Relaxed structures: Al2S2Se

One point defect at a time was put into Al2S2Se: Al vacancy; Se vacancy; S-on-Se antisite. The perfect cell has 40 atoms. Its lattice was held, and the atoms relaxed.

A neutral Al vacancy in Al2S2Se (I41md), 40-atom cell, spin-polarized, relaxed in HSE06:
39
Lattice="-6.8671 6.8671 0 6.8671 6.8671 0 0 -6.8671 -10.4665" pbc="T T T"
Al 0 -1.392 -10.175
Se -3.407 3.597 -9.238
Se 3.407 3.597 -9.238
S 0 -4.665 -8.781
S 0 1.851 -8.247
S 0 5.199 -8.211
Al -1.572 -3.208 -7.873
Al 1.572 -3.208 -7.873
S 0 -1.489 -7.918
Al -1.539 3.529 -7.854
Al 1.539 3.529 -7.854
Se -3.455 -0.096 -6.631
Se 3.455 -0.096 -6.631
S -5.115 3.343 -5.627
S 5.115 3.343 -5.627
S -1.751 3.379 -5.592
S 1.751 3.379 -5.592
Al -3.42 1.808 -5.282
Al 3.42 1.808 -5.282
Al -3.439 4.903 -5.222
Al 3.439 4.903 -5.222
Se 0 -0.101 -4.16
Se 0 6.688 -3.918
S -3.397 1.595 -3.015
S 3.397 1.595 -3.015
S -3.445 5.113 -2.962
S 3.445 5.113 -2.962
Al -5.049 6.773 -2.687
Al 5.049 6.773 -2.687
Al -1.922 6.809 -2.594
Al 1.922 6.809 -2.594
Se 0 10.252 -1.46
S -5.383 6.858 -0.481
S 5.383 6.858 -0.481
Se 0 3.18 -0.343
S -1.703 6.89 -0.313
S 1.703 6.89 -0.313
Al 0 8.446 -0.033
Al 0 12.106 -0.038

A neutral Al vacancy in Al2S2Se (I41md), 40-atom cell, spin-polarized, relaxed in PBEsol:
39
Lattice="-6.8089 6.8089 0 6.8089 6.8089 0 0 -6.8089 -10.34" pbc="T T T"
Al 0 -1.392 -10.065
Se -3.375 3.59 -9.196
Se 3.375 3.59 -9.196
S 0 -4.668 -8.668
S 0 1.829 -8.13
S 0 5.215 -8.066
Al -1.565 -3.177 -7.788
Al 1.565 -3.177 -7.788
S 0 -1.453 -7.803
Al -1.528 3.527 -7.765
Al 1.528 3.527 -7.765
Se -3.402 -0.125 -6.61
Se 3.402 -0.125 -6.61
S -5.103 3.282 -5.545
S -1.71 3.345 -5.503
S 1.71 3.345 -5.503
S 5.103 3.282 -5.545
Al -3.379 1.769 -5.234
Al 3.379 1.769 -5.234
Al -3.426 4.845 -5.152
Al 3.426 4.845 -5.152
Se 0 -0.113 -4.116
Se 0 6.616 -3.943
S -3.374 1.606 -2.964
S 3.374 1.606 -2.964
S -3.417 5.034 -2.891
S 3.417 5.034 -2.891
Al -5 6.717 -2.618
Al -1.9 6.746 -2.578
Al 1.9 6.746 -2.578
Al 5 6.717 -2.618
Se 0 10.212 -1.478
Se 0 3.099 -0.369
S -5.245 6.821 -0.403
S 5.245 6.821 -0.403
S -1.712 6.838 -0.297
S 1.712 6.838 -0.297
Al 0 8.399 -0.046
Al 0 12.067 -0.026

A neutral Al vacancy in Al2S2Se (I41md), 40-atom cell, spin-polarized, relaxed in r2SCAN:
39
Lattice="-6.865 6.865 0 6.865 6.865 0 0 -6.865 -10.4284" pbc="T T T"
Al 0 -1.401 -10.158
Se -3.4 3.585 -9.218
Se 3.4 3.585 -9.218
S 0 -4.686 -8.77
S 0 1.843 -8.206
S 0 5.204 -8.168
Al -1.57 -3.224 -7.858
Al 1.57 -3.224 -7.858
S 0 -1.503 -7.902
Al -1.534 3.529 -7.826
Al 1.534 3.529 -7.826
Se -3.443 -0.087 -6.616
Se 3.443 -0.087 -6.616
S -5.122 3.34 -5.61
S 5.122 3.34 -5.61
S -1.75 3.387 -5.566
S 1.75 3.387 -5.566
Al -3.417 1.815 -5.262
Al 3.417 1.815 -5.262
Al -3.446 4.905 -5.209
Al 3.446 4.905 -5.209
Se 0 -0.075 -4.118
Se 0 6.677 -3.915
S -3.405 1.607 -2.995
S 3.405 1.607 -2.995
S -3.447 5.112 -2.95
S 3.447 5.112 -2.95
Al -5.037 6.784 -2.655
Al 5.037 6.784 -2.655
Al -1.921 6.807 -2.59
Al 1.921 6.807 -2.59
Se 0 10.258 -1.45
Se 0 3.165 -0.384
S -5.325 6.836 -0.443
S 5.325 6.836 -0.443
S -1.705 6.885 -0.311
S 1.705 6.885 -0.311
Al 0 8.444 -0.031
Al 0 12.127 -0.035

A neutral Se vacancy in Al2S2Se (I41md), 40-atom cell, relaxed in HSE06:
{"group": "Fmm2", "cell": {"a": 13.734, "b": 13.734, "c": 20.933}, "sites": [["Al", "8c", 0, 0.1111, 0.9981], ["Al", "8c", 0, 0.1121, 0.501], ["Al", "8d", 0.1093, 0, 0.1267], ["Al", "8d", 0.148, 0, 0.6237], ["Al", "16e", 0.1126, 0.2487, 0.8752], ["Al", "16e", 0.2462, 0.1372, 0.2502], ["S", "8c", 0, 0.1264, 0.8904], ["S", "8c", 0, 0.1291, 0.3923], ["S", "8d", 0.1222, 0, 0.0167], ["S", "8d", 0.1238, 0, 0.5158], ["S", "16e", 0.1278, 0.2463, 0.7669], ["S", "16e", 0.2342, 0.119, 0.143], ["Se", "4a", 0, 0, 0.6836], ["Se", "8b", 0.25, 0.25, 0.4408], ["Se", "8c", 0, 0.2482, 0.0648], ["Se", "8d", 0.2425, 0, 0.3162]]}

A neutral Se vacancy in Al2S2Se (I41md), 40-atom cell, relaxed in PBEsol:
{"group": "Fmm2", "cell": {"a": 13.618, "b": 13.618, "c": 20.68}, "sites": [["Al", "8c", 0, 0.1113, 0.9982], ["Al", "8c", 0, 0.1123, 0.5013], ["Al", "8d", 0.109, 0, 0.1266], ["Al", "8d", 0.1482, 0, 0.6236], ["Al", "16e", 0.1129, 0.2487, 0.8754], ["Al", "16e", 0.2465, 0.1369, 0.2504], ["S", "8c", 0, 0.1242, 0.889], ["S", "8c", 0, 0.1269, 0.3912], ["S", "8d", 0.1246, 0, 0.0154], ["S", "8d", 0.1261, 0, 0.5143], ["S", "16e", 0.1257, 0.2464, 0.7657], ["S", "16e", 0.2338, 0.1212, 0.1417], ["Se", "4a", 0, 0, 0.6856], ["Se", "8b", 0.25, 0.25, 0.4436], ["Se", "8c", 0, 0.248, 0.0676], ["Se", "8d", 0.243, 0, 0.3191]]}

A neutral Se vacancy in Al2S2Se (I41md), 40-atom cell, relaxed in r2SCAN:
{"group": "Fmm2", "cell": {"a": 13.73, "b": 13.73, "c": 20.857}, "sites": [["Al", "8c", 0, 0.1111, 0.9982], ["Al", "8c", 0, 0.1118, 0.501], ["Al", "8d", 0.1104, 0, 0.1269], ["Al", "8d", 0.1476, 0, 0.6239], ["Al", "16e", 0.1124, 0.2488, 0.8753], ["Al", "16e", 0.2465, 0.1374, 0.2502], ["S", "8c", 0, 0.1262, 0.8902], ["S", "8c", 0, 0.1286, 0.392], ["S", "8d", 0.1225, 0, 0.0165], ["S", "8d", 0.1241, 0, 0.5156], ["S", "16e", 0.1275, 0.2466, 0.7666], ["S", "16e", 0.235, 0.1196, 0.1427], ["Se", "4a", 0, 0, 0.6844], ["Se", "8b", 0.25, 0.25, 0.4411], ["Se", "8c", 0, 0.2484, 0.0651], ["Se", "8d", 0.2431, 0, 0.3166]]}

A neutral S-on-Se antisite in Al2S2Se (I41md), 40-atom cell, relaxed in HSE06:
{"group": "Fmm2", "cell": {"a": 13.734, "b": 13.734, "c": 20.933}, "sites": [["Al", "8c", 0, 0.1125, 0.9998], ["Al", "8c", 0, 0.1125, 0.5003], ["Al", "8d", 0.1343, 0, 0.125], ["Al", "8d", 0.1388, 0, 0.625], ["Al", "16e", 0.1125, 0.25, 0.8752], ["Al", "16e", 0.2497, 0.1374, 0.2504], ["S", "4a", 0, 0, 0.1827], ["S", "8c", 0, 0.1277, 0.8917], ["S", "8c", 0, 0.1278, 0.392], ["S", "8d", 0.1223, 0, 0.0166], ["S", "8d", 0.1224, 0, 0.5168], ["S", "16e", 0.1277, 0.2498, 0.7669], ["S", "16e", 0.2477, 0.1217, 0.1422], ["Se", "4a", 0, 0, 0.6899], ["Se", "8b", 0.25, 0.25, 0.4408], ["Se", "8c", 0, 0.2498, 0.0657], ["Se", "8d", 0.2499, 0, 0.8161]]}

A neutral S-on-Se antisite in Al2S2Se (I41md), 40-atom cell, relaxed in PBEsol:
{"group": "Fmm2", "cell": {"a": 13.618, "b": 13.618, "c": 20.68}, "sites": [["Al", "8c", 0, 0.1127, 0.9999], ["Al", "8c", 0, 0.1128, 0.5003], ["Al", "8d", 0.1341, 0, 0.125], ["Al", "8d", 0.1386, 0, 0.625], ["Al", "16e", 0.1128, 0.2499, 0.8753], ["Al", "16e", 0.2496, 0.137, 0.2505], ["S", "4a", 0, 0, 0.1852], ["S", "8c", 0, 0.1255, 0.8903], ["S", "8c", 0, 0.1256, 0.3906], ["S", "8d", 0.1245, 0, 0.0152], ["S", "8d", 0.1247, 0, 0.5154], ["S", "16e", 0.1256, 0.2496, 0.7656], ["S", "16e", 0.2477, 0.1239, 0.1408], ["Se", "4a", 0, 0, 0.6925], ["Se", "8b", 0.25, 0.25, 0.4435], ["Se", "8c", 0, 0.2498, 0.0684], ["Se", "8d", 0.2491, 0, 0.3188]]}

A neutral S-on-Se antisite in Al2S2Se (I41md), 40-atom cell, relaxed in r2SCAN:
{"group": "Fmm2", "cell": {"a": 13.73, "b": 13.73, "c": 20.857}, "sites": [["Al", "8c", 0, 0.1123, 0], ["Al", "8c", 0, 0.1124, 0.5004], ["Al", "8d", 0.1345, 0, 0.1251], ["Al", "8d", 0.1389, 0, 0.6251], ["Al", "16e", 0.1124, 0.25, 0.8753], ["Al", "16e", 0.2497, 0.1375, 0.2504], ["S", "4a", 0, 0, 0.1831], ["S", "8c", 0, 0.1274, 0.8914], ["S", "8c", 0, 0.1274, 0.3917], ["S", "8d", 0.1226, 0, 0.0164], ["S", "8d", 0.1228, 0, 0.5166], ["S", "16e", 0.1274, 0.2498, 0.7666], ["S", "16e", 0.2478, 0.1221, 0.1419], ["Se", "4a", 0, 0, 0.6903], ["Se", "8b", 0.25, 0.25, 0.4412], ["Se", "8c", 0, 0.2498, 0.0661], ["Se", "8d", 0.2495, 0, 0.8164]]}
